Relaxed structures from a DFT study of Cu on Ru's site at the prismatic ⟨a⟩ edge dislocation in Ru (P63/mmc)

They can include metastable forms and reference structures, such as a clean host or a free molecule. Learned potentials proposed many of the starting structures, and made any amorphous part.

The defect in the dipole's cell (CuRu647), relaxed in PBEsol with the first 422 atoms held:
648
Lattice="36.5623 0 0 1.2785 27.9945 0 0 0 8.4954" pbc="T T T"
Ru 24.765 1.202 0.001
Ru 27.54 1.221 0.001
Ru 21.99 1.262 0.001
Ru 30.333 1.317 0.001
Ru 19.19 1.385 0.001
Ru 33.139 1.44 0.001
Ru 16.396 1.511 0.001
Ru 13.59 1.647 0.001
Ru 35.95 1.571 0.001
Ru 2.203 1.706 0.001
Ru 5.069 1.844 0.001
Ru 10.767 1.772 0.001
Ru 7.897 1.909 0.001
Ru 26.142 3.534 0.001
Ru 20.654 3.629 0.001
Ru 23.401 3.554 0.001
Ru 28.887 3.576 0.001
Ru 17.89 3.741 0.001
Ru 31.65 3.666 0.001
Ru 34.426 3.784 0.001
Ru 0.657 3.914 0.001
Ru 15.121 3.865 0.001
Ru 12.313 3.998 0.001
Ru 3.474 4.056 0.001
Ru 9.509 4.143 0.001
Ru 6.395 4.243 0.001
Ru 22.066 5.915 0.001
Ru 24.777 5.869 0.001
Ru 27.488 5.876 0.001
Ru 30.207 5.932 0.001
Ru 19.352 6 0.001
Ru 32.933 6.026 0.001
Ru 16.627 6.112 0.001
Ru 35.669 6.143 0.001
Ru 13.882 6.231 0.001
Ru 1.887 6.271 0.001
Ru 4.671 6.44 0
Ru 8.126 6.424 0.002
Ru 11.076 6.373 0.001
Ru 20.774 8.295 0.001
Ru 31.477 8.304 0.001
Ru 18.115 8.397 0.001
Ru 34.137 8.417 0.001
Ru 15.479 8.521 0.001
Ru 36.764 8.554 0.001
Ru 2.775 8.739 0.001
Ru 12.884 8.674 0.001
Ru 5.314 8.927 0
Ru 10.343 8.872 0.001
Ru 7.816 8.973 0
Ru 16.89 10.828 0.001
Ru 35.343 10.842 0.001
Ru 1.378 11.002 0.001
Ru 14.286 10.968 0.001
Ru 11.699 11.111 0
Ru 3.963 11.15 0
Ru 9.12 11.232 0
Ru 6.54 11.268 0
Ru 15.657 13.281 0.001
Ru 36.562 13.297 0.001
Ru 2.6 13.446 0.001
Ru 13.059 13.422 0.001
Ru 10.453 13.534 0
Ru 5.211 13.555 0
Ru 7.834 13.588 0
Ru 1.245 15.732 0.001
Ru 14.404 15.726 0.001
Ru 3.868 15.844 0.001
Ru 11.784 15.834 0.001
Ru 6.508 15.903 0
Ru 9.151 15.898 0
Ru 2.503 18.141 0.001
Ru 13.133 18.141 0.001
Ru 5.159 18.216 0.001
Ru 7.822 18.243 0
Ru 10.483 18.217 0.001
Ru 1.092 20.422 0.001
Ru 14.523 20.439 0.001
Ru 3.776 20.514 0.001
Ru 11.845 20.524 0.001
Ru 6.469 20.566 0.001
Ru 9.158 20.57 0.001
Ru 15.982 22.708 0.001
Ru 36.162 22.677 0.001
Ru 2.343 22.786 0.001
Ru 13.249 22.813 0.001
Ru 5.077 22.868 0.001
Ru 7.804 22.904 0.001
Ru 10.526 22.884 0.001
Ru 17.467 24.945 0.001
Ru 34.643 24.894 0.001
Ru 37.432 25.022 0.001
Ru 3.651 25.136 0.001
Ru 14.694 25.067 0.001
Ru 6.417 25.216 0.001
Ru 9.171 25.229 0.001
Ru 11.925 25.176 0.001
Ru 33.114 27.098 0.001
Ru 18.981 27.157 0.001
Ru 35.924 27.229 0.001
Ru 16.175 27.292 0.001
Ru 2.173 27.36 0.001
Ru 13.38 27.418 0.001
Ru 4.981 27.483 0.001
Ru 10.567 27.534 0.001
Ru 7.786 27.562 0.001
Ru 26.152 0.435 2.125
Ru 23.372 0.461 2.125
Ru 28.958 0.516 2.125
Ru 20.559 0.578 2.125
Ru 31.766 0.639 2.125
Ru 17.763 0.703 2.125
Ru 14.957 0.839 2.125
Ru 34.579 0.771 2.125
Ru 0.827 0.902 2.125
Ru 3.659 1.037 2.125
Ru 12.157 0.965 2.125
Ru 6.496 1.134 2.125
Ru 9.307 1.102 2.125
Ru 22.014 2.82 2.125
Ru 24.768 2.768 2.125
Ru 27.522 2.782 2.125
Ru 19.245 2.928 2.125
Ru 30.288 2.863 2.125
Ru 16.472 3.05 2.125
Ru 33.07 2.978 2.125
Ru 35.86 3.106 2.125
Ru 2.108 3.243 2.125
Ru 13.678 3.187 2.125
Ru 10.872 3.315 2.124
Ru 4.968 3.399 2.125
Ru 7.934 3.515 2.124
Ru 23.413 5.112 2.125
Ru 26.134 5.093 2.125
Ru 28.861 5.13 2.125
Ru 20.689 5.183 2.125
Ru 31.595 5.213 2.125
Ru 17.957 5.288 2.125
Ru 34.339 5.323 2.125
Ru 0.541 5.446 2.125
Ru 15.217 5.404 2.125
Ru 12.43 5.527 2.125
Ru 3.346 5.568 2.125
Ru 6.318 5.638 2.125
Ru 9.603 5.611 2.124
Ru 22.092 7.472 2.125
Ru 30.161 7.484 2.125
Ru 19.414 7.556 2.125
Ru 32.845 7.577 2.125
Ru 16.748 7.666 2.125
Ru 35.508 7.695 2.125
Ru 1.57 7.84 2.125
Ru 14.112 7.795 2.125
Ru 4.108 8.04 2.125
Ru 6.596 8.019 2.122
Ru 11.534 7.96 2.124
Ru 9.025 8.075 2.125
Ru 18.169 9.961 2.125
Ru 34.069 9.974 2.125
Ru 15.552 10.085 2.125
Ru 36.681 10.11 2.125
Ru 12.957 10.219 2.124
Ru 2.706 10.267 2.124
Ru 5.28 10.43 2.124
Ru 10.38 10.374 2.124
Ru 7.823 10.495 2.124
Ru 14.328 12.541 2.125
Ru 1.331 12.571 2.125
Ru 3.927 12.704 2.124
Ru 11.735 12.678 2.124
Ru 6.529 12.803 2.124
Ru 9.135 12.777 2.124
Ru 15.679 14.852 2.125
Ru 36.534 14.86 2.125
Ru 2.579 14.997 2.124
Ru 13.073 14.981 2.124
Ru 5.198 15.096 2.124
Ru 7.83 15.126 2.124
Ru 10.457 15.081 2.124
Ru 1.212 17.295 2.125
Ru 14.427 17.294 2.125
Ru 3.847 17.399 2.124
Ru 11.796 17.395 2.124
Ru 6.497 17.454 2.124
Ru 9.149 17.451 2.124
Ru 2.46 19.695 2.125
Ru 13.163 19.7 2.124
Ru 5.136 19.769 2.124
Ru 7.815 19.795 2.124
Ru 10.493 19.772 2.124
Ru 1.005 21.973 2.125
Ru 14.585 21.995 2.125
Ru 3.73 22.066 2.125
Ru 6.45 22.121 2.124
Ru 9.16 22.127 2.124
Ru 11.872 22.081 2.124
Ru 36.076 24.216 2.125
Ru 2.289 24.333 2.125
Ru 16.049 24.255 2.125
Ru 5.052 24.422 2.124
Ru 10.537 24.442 2.125
Ru 13.284 24.367 2.125
Ru 7.796 24.463 2.124
Ru 34.553 26.429 2.125
Ru 17.544 26.485 2.125
Ru 14.748 26.611 2.125
Ru 37.363 26.559 2.125
Ru 3.606 26.682 2.125
Ru 11.949 26.733 2.125
Ru 6.4 26.777 2.125
Ru 9.174 26.795 2.124
Ru 24.765 1.202 4.249
Ru 27.54 1.221 4.249
Ru 21.99 1.262 4.249
Ru 30.333 1.317 4.249
Ru 19.19 1.385 4.249
Ru 33.139 1.44 4.249
Ru 16.396 1.511 4.249
Ru 13.59 1.647 4.249
Ru 35.95 1.571 4.249
Ru 2.203 1.706 4.249
Ru 5.069 1.844 4.248
Ru 10.767 1.772 4.249
Ru 7.897 1.909 4.248
Ru 26.142 3.534 4.249
Ru 20.654 3.629 4.249
Ru 23.401 3.554 4.249
Ru 28.887 3.576 4.249
Ru 17.89 3.741 4.249
Ru 31.65 3.666 4.249
Ru 34.426 3.784 4.249
Ru 0.657 3.914 4.249
Ru 15.121 3.864 4.249
Ru 12.313 3.998 4.249
Ru 3.474 4.056 4.248
Ru 9.509 4.143 4.249
Ru 6.395 4.243 4.249
Ru 22.066 5.915 4.249
Ru 24.777 5.869 4.249
Ru 27.488 5.876 4.249
Ru 30.207 5.932 4.249
Ru 19.352 6 4.249
Ru 32.933 6.026 4.249
Ru 16.627 6.112 4.249
Ru 35.669 6.143 4.249
Ru 13.882 6.231 4.248
Ru 1.887 6.271 4.248
Ru 4.671 6.439 4.248
Ru 8.126 6.424 4.25
Ru 11.076 6.373 4.249
Ru 20.774 8.295 4.249
Ru 31.477 8.304 4.249
Ru 18.115 8.397 4.249
Ru 34.137 8.417 4.249
Ru 15.479 8.521 4.249
Ru 36.764 8.554 4.249
Ru 2.775 8.739 4.248
Ru 12.884 8.674 4.248
Ru 5.314 8.927 4.248
Ru 10.343 8.872 4.249
Ru 7.816 8.973 4.247
Ru 16.89 10.828 4.249
Ru 35.343 10.842 4.249
Ru 1.378 11.002 4.248
Ru 14.286 10.968 4.249
Ru 11.699 11.111 4.248
Ru 3.963 11.15 4.248
Ru 9.12 11.232 4.248
Ru 6.54 11.268 4.248
Ru 15.657 13.281 4.249
Ru 36.562 13.297 4.249
Ru 2.6 13.446 4.248
Ru 13.059 13.422 4.248
Ru 10.453 13.534 4.248
Ru 5.211 13.555 4.248
Ru 7.834 13.588 4.248
Ru 1.245 15.732 4.248
Ru 14.404 15.726 4.248
Ru 3.868 15.844 4.248
Ru 11.784 15.834 4.248
Ru 6.508 15.903 4.248
Ru 9.151 15.898 4.248
Ru 2.503 18.141 4.248
Ru 13.133 18.141 4.248
Ru 5.159 18.216 4.248
Ru 7.822 18.243 4.248
Ru 10.483 18.217 4.248
Ru 1.092 20.422 4.249
Ru 14.523 20.439 4.248
Ru 3.776 20.514 4.248
Ru 11.845 20.524 4.248
Ru 6.469 20.566 4.248
Ru 9.158 20.57 4.248
Ru 15.982 22.708 4.249
Ru 36.162 22.677 4.249
Ru 2.343 22.786 4.249
Ru 13.249 22.813 4.248
Ru 5.077 22.868 4.248
Ru 7.804 22.904 4.248
Ru 10.526 22.884 4.248
Ru 17.467 24.945 4.249
Ru 34.643 24.894 4.249
Ru 37.432 25.022 4.249
Ru 3.651 25.136 4.249
Ru 14.694 25.067 4.249
Ru 6.417 25.216 4.248
Ru 9.171 25.229 4.248
Ru 11.925 25.176 4.248
Ru 33.114 27.098 4.249
Ru 18.981 27.157 4.249
Ru 35.924 27.229 4.249
Ru 16.175 27.292 4.249
Ru 2.173 27.36 4.249
Ru 13.38 27.418 4.249
Ru 4.981 27.483 4.249
Ru 10.567 27.534 4.248
Ru 7.786 27.562 4.248
Ru 26.152 0.435 6.373
Ru 23.372 0.461 6.373
Ru 28.958 0.516 6.373
Ru 20.559 0.578 6.373
Ru 31.766 0.639 6.373
Ru 17.763 0.703 6.373
Ru 14.957 0.839 6.372
Ru 34.579 0.771 6.373
Ru 0.827 0.902 6.372
Ru 3.659 1.037 6.372
Ru 12.157 0.965 6.373
Ru 6.496 1.134 6.372
Ru 9.307 1.102 6.372
Ru 22.014 2.82 6.373
Ru 24.768 2.768 6.373
Ru 27.522 2.782 6.373
Ru 19.245 2.928 6.373
Ru 30.288 2.863 6.373
Ru 16.472 3.05 6.373
Ru 33.07 2.978 6.373
Ru 35.86 3.106 6.372
Ru 2.108 3.243 6.372
Ru 13.678 3.187 6.373
Ru 10.872 3.315 6.372
Ru 4.968 3.399 6.372
Ru 7.934 3.515 6.372
Ru 23.413 5.112 6.373
Ru 26.134 5.093 6.373
Ru 28.861 5.13 6.373
Ru 20.689 5.183 6.373
Ru 31.595 5.213 6.373
Ru 17.957 5.288 6.373
Ru 34.339 5.323 6.372
Ru 0.541 5.446 6.372
Ru 15.217 5.404 6.373
Ru 12.43 5.527 6.373
Ru 3.346 5.568 6.373
Ru 6.318 5.638 6.373
Ru 9.602 5.611 6.372
Ru 22.092 7.472 6.373
Ru 30.161 7.484 6.373
Ru 19.414 7.556 6.373
Ru 32.845 7.577 6.372
Ru 16.748 7.666 6.373
Ru 35.508 7.695 6.373
Ru 1.57 7.84 6.373
Ru 14.112 7.795 6.372
Ru 4.108 8.04 6.372
Ru 6.596 8.019 6.37
Ru 11.534 7.96 6.372
Ru 9.025 8.075 6.372
Ru 18.169 9.961 6.373
Ru 34.069 9.974 6.373
Ru 15.552 10.085 6.372
Ru 36.681 10.11 6.372
Ru 12.957 10.219 6.372
Ru 2.706 10.267 6.372
Ru 5.28 10.43 6.371
Ru 10.38 10.374 6.372
Ru 7.823 10.495 6.371
Ru 14.328 12.541 6.372
Ru 1.331 12.571 6.372
Ru 3.927 12.704 6.372
Ru 11.735 12.678 6.372
Ru 6.529 12.803 6.371
Ru 9.135 12.777 6.371
Ru 15.679 14.852 6.372
Ru 36.534 14.86 6.372
Ru 2.579 14.997 6.372
Ru 13.073 14.981 6.372
Ru 5.198 15.096 6.371
Ru 7.83 15.126 6.372
Ru 10.457 15.081 6.371
Ru 1.212 17.295 6.372
Ru 14.427 17.294 6.372
Ru 3.847 17.399 6.372
Ru 11.796 17.395 6.372
Ru 6.497 17.454 6.372
Ru 9.149 17.451 6.372
Ru 2.46 19.695 6.372
Ru 13.163 19.7 6.372
Ru 5.136 19.769 6.372
Ru 7.815 19.795 6.372
Ru 10.493 19.772 6.372
Ru 1.005 21.973 6.372
Ru 14.585 21.995 6.372
Ru 3.73 22.066 6.372
Ru 6.45 22.121 6.372
Ru 9.16 22.127 6.372
Ru 11.872 22.081 6.372
Ru 36.076 24.216 6.373
Ru 2.289 24.333 6.372
Ru 16.049 24.255 6.372
Ru 5.052 24.422 6.372
Ru 10.537 24.442 6.372
Ru 13.284 24.367 6.372
Ru 7.796 24.463 6.372
Ru 34.553 26.429 6.373
Ru 17.544 26.485 6.372
Ru 14.748 26.611 6.372
Ru 37.363 26.559 6.372
Ru 3.606 26.682 6.372
Ru 11.949 26.733 6.372
Ru 6.4 26.777 6.372
Ru 9.174 26.795 6.372
Ru 23.446 8.226 0.001
Ru 26.122 8.203 0.002
Ru 28.802 8.231 0.001
Ru 24.787 10.545 0.001
Ru 27.442 10.544 0.002
Ru 22.142 10.6 0.001
Ru 30.089 10.599 0.002
Ru 19.51 10.704 0.001
Ru 32.724 10.708 0.001
Ru 23.487 12.934 0.002
Ru 26.106 12.866 0.001
Ru 28.729 12.922 0.002
Ru 20.864 13.014 0.002
Ru 31.354 13.005 0.002
Ru 18.258 13.144 0.001
Ru 33.962 13.143 0.001
Ru 24.805 15.209 0.002
Ru 27.401 15.191 0.002
Ru 22.207 15.321 0.002
Ru 30.001 15.301 0.002
Ru 32.6 15.432 0.001
Ru 19.612 15.453 0.001
Ru 17.013 15.596 0.001
Ru 35.196 15.592 0.001
Cu 26.108 17.514 0.002
Ru 23.58 17.618 0.002
Ru 28.625 17.577 0.002
Ru 31.201 17.737 0.002
Ru 21.003 17.774 0.001
Ru 18.388 17.909 0.001
Ru 33.81 17.889 0.001
Ru 15.77 18.034 0.001
Ru 36.426 18.025 0.001
Ru 24.92 19.925 0.001
Ru 22.41 20.03 0.002
Ru 27.3 19.964 0.004
Ru 29.805 19.962 0.001
Ru 19.83 20.198 0.001
Ru 32.355 20.162 0.001
Ru 17.193 20.328 0.001
Ru 34.986 20.304 0.001
Ru 27.677 22.332 0.001
Ru 24.328 22.373 0.001
Ru 30.61 22.429 0.001
Ru 21.507 22.465 0.001
Ru 18.722 22.59 0.001
Ru 33.402 22.552 0.001
Ru 26.025 24.462 0.002
Ru 28.979 24.606 0.001
Ru 23.06 24.682 0.001
Ru 20.262 24.806 0.001
Ru 31.837 24.757 0.001
Ru 24.636 26.885 0.001
Ru 27.443 26.858 0.001
Ru 21.783 27.03 0.001
Ru 30.284 26.962 0.001
Ru 24.78 7.427 2.125
Ru 27.47 7.432 2.125
Ru 23.453 9.78 2.125
Ru 26.115 9.754 2.125
Ru 28.779 9.782 2.125
Ru 20.804 9.855 2.125
Ru 31.433 9.86 2.125
Ru 24.786 12.098 2.128
Ru 27.429 12.095 2.128
Ru 22.155 12.163 2.123
Ru 30.065 12.157 2.123
Ru 19.534 12.269 2.126
Ru 32.689 12.269 2.125
Ru 16.926 12.399 2.125
Ru 35.297 12.41 2.125
Ru 26.102 14.408 2.128
Ru 28.724 14.445 2.126
Ru 23.483 14.461 2.126
Ru 20.878 14.572 2.125
Ru 31.333 14.555 2.125
Ru 18.28 14.714 2.125
Ru 33.934 14.706 2.125
Ru 27.378 16.73 2.143
Ru 24.828 16.761 2.143
Ru 22.243 16.883 2.122
Ru 29.962 16.853 2.122
Ru 19.655 17.028 2.122
Ru 32.549 17 2.122
Ru 17.049 17.167 2.125
Ru 35.151 17.158 2.125
Ru 23.596 19.115 2.131
Ru 28.609 19.071 2.13
Ru 21.055 19.321 2.126
Ru 31.149 19.27 2.126
Ru 33.728 19.446 2.124
Ru 18.46 19.472 2.124
Ru 15.823 19.598 2.124
Ru 36.359 19.582 2.124
Ru 22.859 21.615 2.126
Ru 25.821 21.588 2.098
Ru 29.303 21.552 2.126
Ru 32.06 21.731 2.125
Ru 20.056 21.764 2.125
Ru 17.311 21.882 2.125
Ru 34.835 21.855 2.125
Ru 27.573 23.746 2.122
Ru 24.425 23.849 2.122
Ru 30.465 23.947 2.125
Ru 21.628 23.995 2.124
Ru 18.818 24.13 2.125
Ru 33.288 24.086 2.125
Ru 26.047 26.077 2.125
Ru 23.173 26.222 2.125
Ru 28.873 26.155 2.125
Ru 20.35 26.347 2.125
Ru 31.741 26.294 2.125
Ru 26.113 19.021 2.157
Ru 23.445 8.224 4.249
Ru 26.122 8.201 4.249
Ru 28.802 8.229 4.249
Ru 24.787 10.544 4.249
Ru 27.441 10.543 4.249
Ru 22.142 10.601 4.249
Ru 30.09 10.6 4.249
Ru 19.509 10.702 4.249
Ru 32.725 10.706 4.249
Ru 23.479 12.915 4.25
Ru 26.106 12.87 4.249
Ru 28.738 12.903 4.25
Ru 20.864 13.013 4.249
Ru 31.355 13.003 4.249
Ru 18.257 13.143 4.249
Ru 33.963 13.142 4.249
Ru 24.798 15.217 4.249
Ru 27.408 15.197 4.25
Ru 22.201 15.318 4.249
Ru 30.009 15.298 4.25
Ru 32.602 15.432 4.249
Ru 19.609 15.454 4.249
Ru 17.011 15.596 4.249
Ru 35.198 15.592 4.249
Ru 26.111 17.503 4.25
Ru 23.552 17.609 4.249
Ru 28.656 17.565 4.249
Ru 31.224 17.736 4.249
Ru 20.982 17.775 4.249
Ru 18.386 17.909 4.249
Ru 33.813 17.889 4.249
Ru 15.769 18.034 4.249
Ru 36.427 18.025 4.249
Ru 24.906 19.942 4.25
Ru 22.398 20.028 4.249
Ru 29.823 19.96 4.249
Ru 19.824 20.199 4.249
Ru 32.362 20.161 4.249
Ru 17.19 20.328 4.249
Ru 34.989 20.303 4.249
Ru 27.662 22.344 4.248
Ru 24.338 22.387 4.249
Ru 30.606 22.432 4.249
Ru 21.508 22.467 4.248
Ru 18.722 22.591 4.249
Ru 33.403 22.553 4.249
Ru 26.024 24.466 4.25
Ru 28.974 24.605 4.249
Ru 23.063 24.681 4.249
Ru 20.262 24.807 4.249
Ru 31.837 24.757 4.249
Ru 24.636 26.887 4.249
Ru 27.443 26.861 4.249
Ru 21.783 27.029 4.249
Ru 30.284 26.961 4.249
Ru 27.331 19.979 4.251
Ru 26.113 19.021 6.343
Ru 24.78 7.427 6.373
Ru 27.47 7.432 6.373
Ru 23.453 9.78 6.374
Ru 26.115 9.754 6.373
Ru 28.779 9.783 6.374
Ru 20.804 9.855 6.373
Ru 31.433 9.86 6.373
Ru 24.786 12.098 6.37
Ru 27.429 12.095 6.371
Ru 22.155 12.163 6.375
Ru 30.065 12.157 6.375
Ru 19.534 12.269 6.373
Ru 32.689 12.269 6.373
Ru 16.926 12.399 6.373
Ru 35.297 12.41 6.373
Ru 26.102 14.408 6.371
Ru 28.724 14.445 6.373
Ru 23.483 14.461 6.373
Ru 20.878 14.572 6.374
Ru 31.333 14.555 6.374
Ru 18.28 14.715 6.373
Ru 33.934 14.706 6.373
Ru 27.378 16.73 6.356
Ru 24.828 16.762 6.356
Ru 22.242 16.883 6.376
Ru 29.962 16.853 6.377
Ru 19.655 17.028 6.376
Ru 32.55 17 6.376
Ru 17.049 17.167 6.373
Ru 35.151 17.158 6.373
Ru 23.596 19.115 6.366
Ru 28.609 19.071 6.369
Ru 21.055 19.321 6.372
Ru 31.149 19.269 6.372
Ru 33.728 19.446 6.374
Ru 18.46 19.472 6.374
Ru 15.823 19.598 6.373
Ru 36.359 19.582 6.373
Ru 22.859 21.615 6.37
Ru 25.821 21.588 6.398
Ru 29.302 21.553 6.372
Ru 32.06 21.731 6.373
Ru 20.056 21.764 6.373
Ru 17.311 21.882 6.372
Ru 34.835 21.855 6.373
Ru 27.573 23.746 6.376
Ru 24.425 23.849 6.374
Ru 30.465 23.947 6.373
Ru 21.628 23.995 6.373
Ru 18.818 24.13 6.372
Ru 33.288 24.086 6.373
Ru 26.047 26.077 6.373
Ru 23.173 26.222 6.372
Ru 28.873 26.155 6.373
Ru 20.35 26.347 6.372
Ru 31.741 26.294 6.373
